Relaxed surfaces of GeTcW24Mo3As (P4mm)

Miller indices refer to the conventional cell with roughly a = 3.2 Å, c = 47.0 Å. A slab's termination, or an adsorbate's site, needn't be the most stable one. Unless it was free, the lattice is the bulk crystal's, which may come from another functional.

A (103) slab (4 As, 4 Ge, 12 Mo, 4 Tc and 96 W atoms), relaxed in r2SCAN with the first 48 atoms held:
120
Lattice="3.1736 0 0 0 47.9852 0 0 0 26.6276" pbc="T T F"
W 1.587 6.507 11.109
W 0 14.572 11.123
W 1.587 22.647 11.138
W 0 30.717 11.153
W 1.587 38.791 11.168
Ge 0 46.719 11.154
W 0 1.585 11.731
W 1.587 9.611 11.737
W 0 17.676 11.751
W 1.587 25.748 11.766
W 0 33.818 11.781
Mo 1.587 41.807 11.779
W 0 4.633 12.348
As 1.587 44.62 12.348
W 1.587 12.712 12.365
W 0 20.778 12.379
W 1.587 28.852 12.394
W 0 36.925 12.409
W 0 7.733 12.976
W 1.587 15.814 12.993
W 0 23.881 13.007
W 1.587 31.956 13.023
Mo 0 40.022 13.036
Tc 1.587 47.673 12.966
W 1.587 2.774 13.591
W 0 10.838 13.605
W 1.587 18.915 13.621
W 0 26.983 13.635
W 1.587 35.059 13.651
Mo 0 43.185 13.677
W 1.587 5.878 14.219
W 0 13.943 14.233
W 1.587 22.018 14.249
W 0 30.087 14.263
W 1.587 38.162 14.279
Ge 0 46.089 14.265
W 0 0.955 14.842
W 1.587 8.982 14.848
W 0 17.046 14.861
W 1.587 25.119 14.877
W 0 33.189 14.891
Mo 1.587 41.177 14.889
W 0 4.003 15.459
W 1.587 12.082 15.475
W 0 20.148 15.489
W 1.587 28.223 15.505
W 0 36.295 15.52
As 1.587 43.991 15.459
W 1.587 3.942 7.539
W 0 12.013 7.579
W 1.587 20.092 7.599
W 0 28.166 7.613
W 1.587 36.254 7.636
Mo 0 44.202 7.67
Ge 0 47.725 7.757
W 1.587 7.179 8.183
W 0 15.205 8.184
W 1.587 23.28 8.2
W 0 31.354 8.216
W 1.587 39.483 8.278
W 0 2.255 8.593
W 1.587 10.282 8.611
W 0 18.352 8.631
W 1.587 26.426 8.647
Mo 1.587 42.541 8.637
W 0 34.503 8.663
As 1.587 45.588 9.077
W 0 5.282 9.194
W 1.587 13.356 9.215
W 0 21.428 9.232
W 1.587 29.502 9.247
W 0 37.574 9.27
W 0 8.369 9.847
W 1.587 16.441 9.847
Tc 1.587 0.249 9.924
W 0 24.515 9.862
W 1.587 32.592 9.877
Mo 0 40.663 9.911
W 1.587 3.391 10.493
W 0 11.461 10.51
W 1.587 19.533 10.525
W 0 27.604 10.54
Mo 0 43.901 10.518
W 1.587 35.682 10.558
Tc 1.587 47.067 16.033
W 0 7.117 16.076
W 1.587 15.192 16.088
W 0 23.263 16.103
W 1.587 31.332 16.117
Mo 0 39.403 16.139
W 1.587 2.169 16.704
W 0 10.209 16.749
W 1.587 18.281 16.765
W 0 26.353 16.78
W 1.587 34.417 16.783
Mo 0 42.555 16.785
W 1.587 5.235 17.379
W 0 13.296 17.381
W 1.587 21.367 17.396
W 0 29.437 17.412
W 1.587 37.478 17.422
Ge 0 45.242 17.586
W 0 0.3 17.897
W 1.587 8.308 17.964
W 0 16.371 17.982
W 1.587 24.442 17.997
W 0 32.508 18.012
Mo 1.587 40.438 18.06
W 0 3.321 18.395
W 1.587 11.445 18.415
W 0 19.515 18.428
W 1.587 27.587 18.442
W 0 35.616 18.457
As 1.587 42.862 18.859
Tc 1.587 46.667 18.885
W 0 6.56 18.999
W 1.587 14.631 19.015
W 0 22.702 19.03
W 1.587 30.775 19.048
Mo 0 38.745 19.084

A (106) slab (4 As, 4 Ge, 12 Mo, 4 Tc and 96 W atoms), relaxed in r2SCAN with the first 45 atoms held:
120
Lattice="3.1736 0 0 0 50.7398 0 0 0 26.2899" pbc="T T F"
W 0 28.496 10.97
Mo 0 45.605 11.05
W 1.587 16.444 11.227
Tc 1.587 50.147 11.177
W 1.587 33.496 11.283
W 0 4.382 11.479
W 0 21.437 11.536
W 0 38.493 11.594
W 1.587 9.387 11.794
W 1.587 26.435 11.848
Mo 1.587 43.408 11.872
W 0 14.377 12.102
W 0 31.432 12.159
Ge 0 48.351 12.162
W 1.587 2.326 12.358
W 1.587 19.377 12.414
W 1.587 36.431 12.471
W 0 7.313 12.666
W 0 24.371 12.724
Mo 0 41.422 12.78
As 1.587 46.069 12.95
W 1.587 12.32 12.981
W 1.587 29.37 13.036
W 0 0.308 13.253
W 0 17.312 13.29
W 0 34.365 13.347
W 1.587 5.261 13.547
W 1.587 22.311 13.602
W 1.587 39.365 13.659
W 0 10.249 13.855
W 0 27.305 13.912
Mo 0 44.414 13.991
Tc 1.587 48.956 14.118
W 1.587 15.253 14.169
W 1.587 32.305 14.225
W 0 3.191 14.421
W 0 20.246 14.478
W 0 37.302 14.536
W 1.587 8.196 14.735
W 1.587 25.244 14.79
Mo 1.587 42.217 14.814
W 0 13.186 15.043
W 0 30.241 15.101
Ge 0 47.16 15.103
W 1.587 1.135 15.3
W 0 2.524 7.609
W 0 19.609 7.622
W 0 36.665 7.674
W 1.587 7.551 7.862
W 1.587 24.619 7.908
W 1.587 41.723 8
Ge 0 49.32 8.029
W 0 12.545 8.163
W 0 29.614 8.213
Mo 0 46.618 8.306
Tc 1.587 0.676 8.385
W 1.587 17.679 8.357
W 1.587 34.743 8.414
W 0 5.606 8.559
W 0 22.704 8.612
W 0 39.761 8.682
W 1.587 10.63 8.866
W 1.587 27.691 8.915
Mo 1.587 44.662 8.945
W 0 15.606 9.192
W 0 32.663 9.248
W 1.587 3.524 9.418
W 1.587 20.578 9.452
W 1.587 37.645 9.51
W 0 8.514 9.706
W 0 25.582 9.764
Mo 0 42.642 9.83
As 1.587 47.61 9.941
W 1.587 13.528 10.014
W 1.587 30.585 10.066
W 0 1.382 10.339
W 0 18.503 10.386
W 0 35.561 10.442
W 1.587 6.445 10.617
W 1.587 23.498 10.674
W 1.587 40.565 10.723
W 0 11.435 10.931
W 1.587 18.188 15.339
W 1.587 35.236 15.39
W 0 6.131 15.59
W 0 23.183 15.652
Mo 0 40.232 15.712
W 1.587 11.126 15.885
W 1.587 28.178 15.94
As 1.587 44.939 16.023
W 0 16.1 16.255
W 0 33.145 16.308
W 0 49.785 16.284
W 1.587 4.055 16.506
W 1.587 21.1 16.561
W 1.587 38.128 16.595
W 0 9.051 16.816
W 0 26.102 16.872
Tc 1.587 47.605 16.924
Mo 0 43.22 16.959
W 1.587 14.022 17.08
W 1.587 31.071 17.139
W 0 1.945 17.335
W 0 18.993 17.403
W 0 36.023 17.457
W 1.587 6.93 17.659
W 1.587 23.978 17.714
Mo 1.587 40.865 17.766
W 0 11.949 17.914
W 0 28.999 17.97
W 1.587 50.726 18.039
W 1.587 17.073 18.106
Ge 0 45.916 18.097
W 1.587 34.11 18.161
W 0 5.014 18.362
W 0 22.06 18.417
Mo 0 38.979 18.477
W 1.587 10.02 18.65
W 1.587 27.068 18.704
As 1.587 43.036 19.039

A (107) slab (4 As, 4 Ge, 12 Mo, 4 Tc and 96 W atoms), relaxed in r2SCAN with the first 44 atoms held:
120
Lattice="3.1736 0 0 0 52.0141 0 0 0 26.0864" pbc="T T F"
W 0 11.314 10.996
W 1.587 37.529 11.095
W 0 4.229 11.16
W 1.587 30.449 11.26
W 1.587 23.367 11.425
W 0 49.216 11.35
W 1.587 16.288 11.591
Mo 0 42.551 11.712
W 1.587 9.21 11.757
W 1.587 2.13 11.923
W 0 35.42 11.853
W 0 28.338 12.018
Tc 1.587 47.079 12.096
W 0 21.257 12.183
W 0 14.177 12.349
Mo 1.587 40.312 12.409
W 0 7.094 12.513
W 1.587 33.312 12.612
W 0 0.014 12.678
W 1.587 26.23 12.777
W 1.587 19.15 12.943
Ge 0 45.23 12.977
W 1.587 12.072 13.109
Mo 0 38.277 13.203
W 1.587 4.994 13.276
W 0 31.199 13.369
W 1.587 49.926 13.44
W 0 24.119 13.535
As 1.587 42.907 13.635
W 0 17.039 13.7
W 0 9.958 13.866
W 0 2.874 14.029
W 1.587 36.174 13.964
W 1.587 29.093 14.13
W 0 47.861 14.22
W 1.587 22.011 14.294
W 1.587 14.933 14.461
W 1.587 7.855 14.627
Mo 0 41.196 14.581
W 0 34.065 14.723
W 1.587 0.775 14.793
W 0 26.982 14.887
Tc 1.587 45.723 14.965
W 0 19.901 15.053
W 1.587 14.689 7.579
W 1.587 7.609 7.742
Mo 0 40.935 7.675
W 0 33.814 7.836
As 1.587 45.972 7.839
W 1.587 0.497 7.878
W 0 26.726 7.998
W 0 19.66 8.142
W 0 12.714 8.202
W 1.587 38.928 8.347
W 0 5.638 8.361
W 1.587 31.851 8.466
W 0 50.592 8.54
W 1.587 24.765 8.629
W 1.587 17.716 8.743
W 1.587 10.617 8.917
Mo 0 44.182 8.871
W 0 36.836 9.024
W 1.587 3.545 9.094
W 0 29.743 9.184
W 0 22.649 9.347
Tc 1.587 48.489 9.328
Mo 1.587 41.771 9.406
W 0 15.545 9.459
W 0 8.469 9.624
W 1.587 34.686 9.719
W 0 1.388 9.776
W 1.587 27.601 9.881
Ge 0 46.629 9.969
W 1.587 20.53 10.051
W 1.587 13.425 10.276
W 1.587 6.343 10.44
Mo 0 39.654 10.363
W 0 32.552 10.542
W 1.587 51.291 10.601
W 0 25.469 10.703
W 0 18.388 10.845
As 1.587 44.362 10.751
W 0 12.831 15.205
W 0 5.746 15.349
Mo 1.587 38.995 15.285
W 1.587 31.961 15.445
W 0 50.665 15.516
W 1.587 24.879 15.609
W 1.587 17.793 15.775
Ge 0 43.78 15.777
W 1.587 10.688 16
Mo 0 36.871 16.091
W 1.587 3.615 16.169
W 0 29.829 16.268
W 1.587 48.546 16.343
W 0 22.748 16.43
W 0 15.672 16.592
W 0 8.567 16.704
W 1.587 34.783 16.802
As 1.587 41.567 16.775
W 0 1.456 16.877
W 1.587 27.688 16.965
W 0 46.45 17.041
W 1.587 20.603 17.13
W 1.587 13.503 17.308
Mo 0 39.604 17.337
W 1.587 6.449 17.42
W 0 32.663 17.515
Tc 1.587 44.311 17.577
W 1.587 51.383 17.587
W 0 25.582 17.684
W 0 18.504 17.849
W 0 11.557 17.908
W 0 4.481 18.05
Mo 1.587 37.635 17.985
W 1.587 30.704 18.152
W 0 49.366 18.213
W 1.587 23.615 18.312
W 1.587 16.53 18.472
Ge 0 42.662 18.839

A (102) slab (4 As, 4 Ge, 12 Mo, 4 Tc and 96 W atoms), relaxed in r2SCAN with the first 44 atoms held:
120
Lattice="3.1736 0 0 0 47.4576 0 0 0 27.2101" pbc="T T F"
Mo 1.587 41.317 11.35
W 1.587 19.019 11.543
W 0 30.21 11.452
W 0 7.819 11.633
As 1.587 44.162 11.734
W 0 33.346 11.875
W 1.587 22.156 11.967
W 0 10.958 12.056
Tc 1.587 47.248 12.151
W 0 36.486 12.299
W 1.587 25.292 12.39
W 0 14.098 12.48
W 1.587 2.911 12.572
Mo 0 39.618 12.722
W 1.587 28.43 12.813
W 0 17.236 12.904
W 1.587 6.049 12.995
W 1.587 31.568 13.237
Mo 0 42.816 13.154
W 0 20.372 13.327
W 1.587 9.188 13.419
Ge 0 45.752 13.55
W 1.587 34.706 13.66
W 1.587 12.323 13.842
W 0 23.51 13.75
W 0 1.178 13.939
W 1.587 37.843 14.084
W 0 26.646 14.174
W 1.587 15.459 14.265
W 0 4.26 14.355
Mo 1.587 40.892 14.495
W 0 29.785 14.597
W 1.587 18.595 14.688
W 0 7.394 14.778
As 1.587 43.737 14.879
W 0 32.921 15.021
W 1.587 21.732 15.112
W 0 10.534 15.202
Tc 1.587 46.824 15.296
W 0 36.062 15.444
W 1.587 24.867 15.535
W 0 13.673 15.625
W 1.587 2.486 15.717
Mo 0 39.194 15.867
W 1.587 35.504 7.587
W 0 24.328 7.673
W 1.587 13.133 7.769
W 0 2.169 7.866
W 1.587 38.679 7.972
W 0 27.43 8.059
As 1.587 44.006 8.101
W 0 4.929 8.168
W 1.587 16.23 8.152
Mo 1.587 41.485 8.247
W 0 30.628 8.472
W 1.587 19.449 8.569
W 0 8.247 8.653
W 0 33.808 8.725
W 1.587 22.637 8.815
W 0 11.435 8.912
Tc 1.587 0.398 9.128
W 1.587 25.732 9.248
W 0 36.896 9.156
W 0 14.537 9.34
W 1.587 3.378 9.498
W 1.587 28.858 9.628
Mo 0 39.991 9.597
W 0 17.668 9.717
W 1.587 6.502 9.784
Ge 0 45.977 9.915
Mo 0 43.18 9.989
W 0 20.798 10.145
W 1.587 31.983 10.053
W 1.587 9.608 10.242
W 1.587 35.102 10.534
W 0 23.922 10.626
W 1.587 12.728 10.719
W 0 1.519 10.813
W 1.587 38.234 10.998
W 0 27.068 11.085
W 1.587 15.877 11.175
W 0 4.697 11.268
W 1.587 28.009 15.902
W 0 16.817 15.993
W 1.587 5.619 16.091
Mo 0 42.433 16.327
W 1.587 31.156 16.359
W 1.587 8.768 16.543
W 0 19.964 16.451
Ge 0 45.271 16.697
W 1.587 34.283 16.832
W 0 23.089 16.933
W 1.587 11.895 17.024
W 0 0.689 17.208
W 1.587 37.412 17.285
W 0 26.218 17.36
W 0 3.803 17.529
W 1.587 15.024 17.45
W 0 29.347 17.74
Mo 1.587 40.525 17.69
W 1.587 18.153 17.83
W 0 6.949 17.918
W 0 32.444 18.169
W 1.587 21.248 18.263
As 1.587 43.43 18.253
Tc 1.587 46.19 18.347
W 0 10.05 18.353
W 0 35.628 18.409
W 1.587 24.437 18.509
W 0 13.245 18.599
W 1.587 2.006 18.694
W 1.587 27.646 18.926
Mo 0 38.926 18.867
W 0 16.455 19.017
W 1.587 5.24 19.09
W 1.587 30.756 19.312
Mo 0 41.849 19.322
W 0 19.558 19.405
W 1.587 8.369 19.491
Ge 0 44.921 19.99
